Relaxed structures: I4/mmm Sr2TiO4(001) on R-3m GeSb2Te4(0001)

8 cells of Sr2TiO4(001) on 7 of GeSb2Te4(0001), with [100] along [10-10]; the film is strained by −4.0% and −5.0% in the plane and +3.3% along its normal. The learned potential PET-MAD placed the film on the substrate, for up to three pairs of terminations. DFT then relaxed up to 6 Å on each side of the interface, with the rest of the substrate held and the rest of the film rigid, and the same atoms of each slab alone.

The interface (14 Ge, 96 O, 28 Sb, 48 Sr, 56 Te and 24 Ti atoms), relaxed in r2SCAN+rVV10:
266
Lattice="0 7.3783 0 -14.9094 -3.6891 0 0 0 60.48" pbc="T T F"
Te -14.908 -1.229 7.81
Te -10.648 -1.229 7.81
Te -6.388 -1.229 7.81
Te -12.777 2.46 7.81
Te -8.518 2.46 7.81
Te -4.258 2.46 7.81
Te -2.128 6.149 7.81
Sb -12.774 -2.457 9.509
Sb -14.904 1.232 9.509
Sb -10.644 1.232 9.509
Sb -6.384 1.232 9.509
Sb -2.124 1.232 9.509
Sb -8.514 4.921 9.509
Sb -4.254 4.921 9.509
Te -12.778 0.002 11.519
Te -8.518 0.002 11.519
Te -4.258 0.002 11.519
Te 0.001 0.002 11.519
Te -10.648 3.692 11.519
Te -6.388 3.692 11.519
Te -2.129 3.692 11.519
Ge -10.65 -1.23 13.176
Ge -6.39 -1.23 13.176
Ge -12.78 2.459 13.176
Ge -8.52 2.459 13.176
Ge -4.26 2.459 13.176
Ge 0 2.459 13.176
Ge -2.13 6.149 13.176
Te -12.78 -2.459 14.865
Te -10.65 1.23 14.865
Te -6.39 1.23 14.865
Te -2.13 1.23 14.865
Te -8.52 4.919 14.865
Te -4.26 4.919 14.865
Te 0 4.919 14.865
Sb -12.78 0 16.873
Sb -8.52 0 16.873
Sb -4.26 0 16.873
Sb 0 0 16.873
Sb -10.65 3.689 16.873
Sb -6.39 3.689 16.873
Sb -2.13 3.689 16.873
Te -10.65 -1.23 18.573
Te -6.39 -1.23 18.573
Te -12.78 2.459 18.573
Te -8.52 2.459 18.573
Te -4.26 2.459 18.573
Te 0 2.459 18.573
Te -2.13 6.149 18.573
Te -12.78 -2.459 21.528
Te -10.65 1.23 21.528
Te -6.39 1.23 21.528
Te -2.13 1.23 21.528
Te -8.52 4.919 21.528
Te -4.26 4.919 21.528
Te 0 4.919 21.528
Sb -12.78 0 23.228
Sb -8.52 0 23.228
Sb -4.26 0 23.228
Sb 0 0 23.228
Sb -10.65 3.689 23.228
Sb -6.39 3.689 23.228
Sb -2.13 3.689 23.228
Te -10.65 -1.23 25.237
Te -6.39 -1.23 25.237
Te -12.78 2.459 25.237
Te -8.52 2.459 25.237
Te -4.26 2.459 25.237
Te 0 2.459 25.237
Te -2.13 6.149 25.237
Ge -12.78 -2.459 26.926
Ge -10.65 1.23 26.926
Ge -6.39 1.23 26.926
Ge -2.13 1.23 26.926
Ge -8.52 4.919 26.926
Ge -4.26 4.919 26.926
Ge 0 4.919 26.926
Te -12.78 0.001 28.615
Te -8.521 0 28.615
Te -4.267 0.007 28.609
Te -0.01 0.009 28.597
Te -10.651 3.696 28.59
Te -6.381 3.698 28.597
Te -2.124 3.697 28.609
Sb -14.883 -1.206 30.606
Sb -10.65 -1.211 30.586
Sb -6.414 -1.207 30.604
Sb -12.8 2.506 30.612
Sb -8.499 2.506 30.61
Sb -4.218 2.497 30.624
Sb -2.17 6.186 30.624
Te -10.651 1.257 32.238
Te -12.771 -2.445 32.338
Te -6.378 1.255 32.273
Te -2.113 1.25 32.33
Te -8.529 4.934 32.336
Te -4.277 4.94 32.329
Te -0.012 4.944 32.276
Sr -10.652 -2.447 35.646
O -12.506 -0.607 35.614
O -8.793 -0.607 35.613
O -5.063 -0.605 35.628
O -12.505 3.082 35.617
O -8.794 3.081 35.616
O -5.064 3.08 35.63
O -1.328 3.084 35.63
O -1.327 6.769 35.63
Sr -14.387 -2.451 35.69
Sr -14.378 1.236 35.727
Sr -10.652 1.235 35.678
Sr -6.923 1.233 35.72
Sr -6.913 4.929 35.682
Sr -3.209 1.236 35.767
Sr -3.179 4.929 35.767
O -12.168 -2.451 37.622
O -14.358 -0.867 37.63
O -6.942 -0.882 37.627
Ti -12.494 -0.604 37.628
Ti -8.804 -0.605 37.626
Ti -5.082 -0.624 37.643
O -3.196 -0.595 37.649
O -10.649 -0.257 37.632
O -12.832 1.237 37.639
O -8.46 1.237 37.638
O -5.235 1.238 37.647
O -10.649 2.732 37.633
Ti -12.493 3.08 37.62
Ti -8.804 3.081 37.614
Ti -5.082 3.1 37.633
O -3.197 3.07 37.648
Ti -1.312 3.064 37.64
O -14.358 3.342 37.63
O -6.942 3.357 37.628
O -9.138 4.927 37.62
O -1.179 4.927 37.649
Ti -1.311 6.79 37.641
O -1.463 1.238 37.662
O -4.907 4.927 37.66
Sr -14.372 -2.452 39.599
Sr -10.648 -2.455 39.612
Sr -14.378 1.239 39.599
Sr -10.648 1.24 39.617
Sr -6.923 1.242 39.601
Sr -3.207 1.24 39.575
Sr -6.928 4.924 39.601
Sr -3.186 4.925 39.575
O -12.506 -0.613 39.69
O -8.793 -0.613 39.689
O -5.073 -0.598 39.701
O -12.506 3.088 39.692
O -8.793 3.088 39.693
O -5.072 3.074 39.704
O -1.319 3.091 39.703
O -1.319 6.763 39.703
O -14.378 -2.451 42.101
O -10.65 -2.451 42.101
O -14.378 1.238 42.101
O -10.65 1.238 42.101
O -6.923 1.238 42.101
O -3.195 1.238 42.101
O -6.923 4.927 42.101
O -3.195 4.927 42.101
Sr -12.513 -0.606 42.222
Sr -8.786 -0.606 42.222
Sr -5.059 -0.606 42.222
Sr -12.513 3.083 42.222
Sr -8.786 3.083 42.222
Sr -5.059 3.083 42.222
Sr -1.331 3.083 42.222
Sr -1.331 6.772 42.222
Ti -14.377 -2.451 44.149
Ti -10.65 -2.451 44.149
Ti -14.377 1.238 44.149
Ti -10.65 1.238 44.149
Ti -6.922 1.238 44.149
Ti -3.195 1.238 44.149
Ti -6.922 4.927 44.149
Ti -3.195 4.927 44.149
O -12.514 -2.451 44.15
O -14.377 -0.607 44.15
O -10.65 -0.607 44.15
O -6.923 -0.607 44.15
O -3.195 -0.607 44.15
O -12.514 1.238 44.15
O -8.786 1.238 44.15
O -5.059 1.238 44.15
O -1.331 1.238 44.15
O -14.377 3.082 44.15
O -10.65 3.082 44.15
O -6.923 3.082 44.15
O -3.195 3.082 44.15
O -8.786 4.927 44.15
O -5.059 4.927 44.15
O -1.331 4.927 44.15
Sr -12.514 -0.606 46.077
Sr -8.786 -0.606 46.077
Sr -5.059 -0.606 46.077
Sr -12.514 3.083 46.077
Sr -8.786 3.083 46.077
Sr -5.059 3.083 46.077
Sr -1.331 3.083 46.077
Sr -1.331 6.772 46.077
O -14.378 -2.451 46.2
O -10.65 -2.451 46.2
O -14.378 1.238 46.2
O -10.65 1.238 46.2
O -6.923 1.238 46.2
O -3.195 1.238 46.2
O -6.923 4.927 46.2
O -3.195 4.927 46.2
O -12.517 -0.605 48.594
O -8.789 -0.605 48.594
O -5.062 -0.605 48.594
O -12.517 3.084 48.594
O -8.789 3.084 48.594
O -5.062 3.084 48.594
O -1.335 3.084 48.594
O -1.335 6.773 48.594
Sr -14.378 -2.449 48.713
Sr -10.65 -2.449 48.713
Sr -14.378 1.24 48.713
Sr -10.65 1.24 48.713
Sr -6.923 1.24 48.713
Sr -3.196 1.24 48.713
Sr -6.923 4.929 48.713
Sr -3.196 4.929 48.713
O -12.519 -2.45 50.639
O -14.381 -0.606 50.647
O -10.653 -0.606 50.647
O -6.926 -0.606 50.647
O -3.199 -0.606 50.647
O -12.519 1.239 50.639
O -8.792 1.239 50.639
O -5.064 1.239 50.639
O -1.337 1.239 50.639
O -14.381 3.083 50.647
O -10.653 3.083 50.647
O -6.926 3.083 50.647
O -3.199 3.083 50.647
O -8.792 4.928 50.639
O -5.064 4.928 50.639
O -1.337 4.928 50.639
Ti -12.515 -0.606 50.656
Ti -8.787 -0.606 50.656
Ti -5.06 -0.606 50.656
Ti -12.515 3.083 50.656
Ti -8.787 3.083 50.656
Ti -5.06 3.083 50.656
Ti -1.333 3.083 50.656
Ti -1.333 6.773 50.656
Sr -14.377 -2.448 52.54
Sr -10.65 -2.448 52.54
Sr -14.377 1.241 52.54
Sr -10.65 1.241 52.54
Sr -6.922 1.241 52.54
Sr -3.195 1.241 52.54
Sr -6.922 4.93 52.54
Sr -3.195 4.93 52.54
O -12.517 -0.606 52.659
O -8.79 -0.606 52.659
O -5.062 -0.606 52.659
O -12.517 3.083 52.659
O -8.79 3.083 52.659
O -5.062 3.083 52.659
O -1.335 3.083 52.659
O -1.335 6.772 52.659

The strained slab of I4/mmm Sr2TiO4(001) alone (96 O, 48 Sr and 24 Ti atoms), relaxed in r2SCAN+rVV10:
168
Lattice="0 7.3783 0 -14.9094 -3.6891 0 0 0 30.24" pbc="T T F"
O -12.508 -0.605 6.597
O -8.789 -0.604 6.596
O -5.063 -0.604 6.62
Sr -10.649 1.237 6.638
O -12.507 3.082 6.598
O -8.79 3.082 6.597
O -5.064 3.081 6.62
O -1.325 3.085 6.621
O -1.326 6.77 6.621
Sr -14.38 -2.45 6.694
Sr -10.65 -2.446 6.655
Sr -14.388 1.239 6.703
Sr -6.911 1.236 6.697
Sr -6.92 4.93 6.686
Sr -3.197 1.237 6.763
Sr -3.188 4.93 6.764
O -12.167 -2.451 8.61
O -14.356 -0.87 8.622
O -6.942 -0.884 8.619
Ti -12.493 -0.599 8.608
Ti -8.803 -0.6 8.609
Ti -5.082 -0.623 8.63
O -3.196 -0.595 8.639
O -10.648 -0.245 8.603
O -12.846 1.238 8.62
O -8.446 1.238 8.618
O -5.237 1.239 8.635
O -10.648 2.72 8.604
Ti -12.492 3.077 8.603
Ti -8.803 3.078 8.601
Ti -5.082 3.1 8.623
O -3.196 3.072 8.638
Ti -1.309 3.066 8.629
O -14.356 3.347 8.621
O -6.942 3.361 8.619
O -9.137 4.928 8.608
O -1.173 4.928 8.637
Ti -1.309 6.79 8.632
O -1.464 1.238 8.653
O -4.907 4.928 8.652
Sr -14.367 -2.451 10.588
Sr -10.648 -2.453 10.6
Sr -14.376 1.239 10.588
Sr -10.648 1.24 10.604
Sr -6.921 1.242 10.59
Sr -3.205 1.24 10.566
Sr -6.929 4.926 10.59
Sr -3.185 4.926 10.566
O -12.499 -0.608 10.675
O -8.797 -0.609 10.674
O -5.072 -0.596 10.692
O -12.499 3.086 10.677
O -8.797 3.086 10.676
O -5.072 3.074 10.693
O -1.318 3.093 10.693
O -1.317 6.763 10.693
O -14.375 -2.451 13.091
O -10.648 -2.451 13.091
O -14.375 1.238 13.091
O -10.648 1.238 13.091
O -6.921 1.238 13.091
O -3.193 1.238 13.091
O -6.921 4.927 13.091
O -3.193 4.927 13.091
Sr -12.511 -0.607 13.212
Sr -8.784 -0.607 13.212
Sr -5.057 -0.607 13.212
Sr -12.511 3.082 13.212
Sr -8.784 3.082 13.212
Sr -5.057 3.082 13.212
Sr -1.329 3.082 13.212
Sr -1.329 6.772 13.212
Ti -14.375 -2.452 15.139
O -12.511 -2.451 15.14
Ti -10.648 -2.452 15.139
O -14.375 -0.607 15.14
O -10.648 -0.607 15.14
O -6.921 -0.607 15.14
O -3.193 -0.607 15.14
Ti -14.375 1.237 15.139
O -12.511 1.238 15.14
Ti -10.648 1.237 15.139
O -8.784 1.238 15.14
Ti -6.92 1.237 15.139
O -5.057 1.238 15.14
Ti -3.193 1.237 15.139
O -1.329 1.238 15.14
O -14.375 3.082 15.14
O -10.648 3.082 15.14
O -6.921 3.082 15.14
O -3.193 3.082 15.14
O -8.784 4.927 15.14
Ti -6.92 4.926 15.139
O -5.057 4.927 15.14
Ti -3.193 4.926 15.139
O -1.329 4.927 15.14
Sr -12.511 -0.607 17.067
Sr -8.784 -0.607 17.067
Sr -5.057 -0.607 17.067
Sr -12.511 3.082 17.067
Sr -8.784 3.082 17.067
Sr -5.057 3.082 17.067
Sr -1.329 3.082 17.067
Sr -1.329 6.772 17.067
O -14.375 -2.451 17.191
O -10.648 -2.451 17.191
O -14.375 1.238 17.191
O -10.648 1.238 17.191
O -6.921 1.238 17.191
O -3.193 1.238 17.191
O -6.921 4.927 17.191
O -3.193 4.927 17.191
O -12.515 -0.606 19.585
O -8.787 -0.606 19.585
O -5.06 -0.606 19.585
O -12.515 3.083 19.585
O -8.787 3.083 19.585
O -5.06 3.083 19.585
O -1.333 3.083 19.585
O -1.333 6.772 19.585
Sr -14.376 -2.449 19.703
Sr -10.648 -2.45 19.703
Sr -14.376 1.24 19.703
Sr -10.648 1.24 19.703
Sr -6.921 1.24 19.703
Sr -3.194 1.24 19.703
Sr -6.921 4.929 19.703
Sr -3.194 4.929 19.703
O -12.517 -2.451 21.629
O -14.379 -0.606 21.638
Ti -12.513 -0.606 21.646
O -10.651 -0.606 21.638
Ti -8.785 -0.606 21.646
O -6.924 -0.606 21.638
Ti -5.058 -0.606 21.646
O -3.196 -0.607 21.638
O -12.517 1.238 21.629
O -8.79 1.238 21.629
O -5.062 1.238 21.629
O -1.335 1.238 21.629
O -14.379 3.083 21.638
Ti -12.513 3.083 21.646
O -10.651 3.083 21.638
Ti -8.785 3.083 21.646
O -6.924 3.083 21.638
Ti -5.058 3.083 21.646
O -3.196 3.083 21.638
Ti -1.331 3.083 21.646
O -8.79 4.927 21.629
O -5.062 4.928 21.629
O -1.335 4.928 21.629
Ti -1.331 6.772 21.646
Sr -14.375 -2.448 23.53
Sr -10.648 -2.448 23.53
Sr -14.375 1.241 23.53
Sr -10.648 1.241 23.53
Sr -6.92 1.241 23.53
Sr -3.193 1.241 23.53
Sr -6.92 4.93 23.53
Sr -3.193 4.93 23.53
O -12.515 -0.607 23.65
O -8.788 -0.607 23.65
O -5.06 -0.607 23.65
O -12.515 3.082 23.65
O -8.788 3.082 23.65
O -5.06 3.082 23.65
O -1.333 3.082 23.65
O -1.333 6.771 23.65
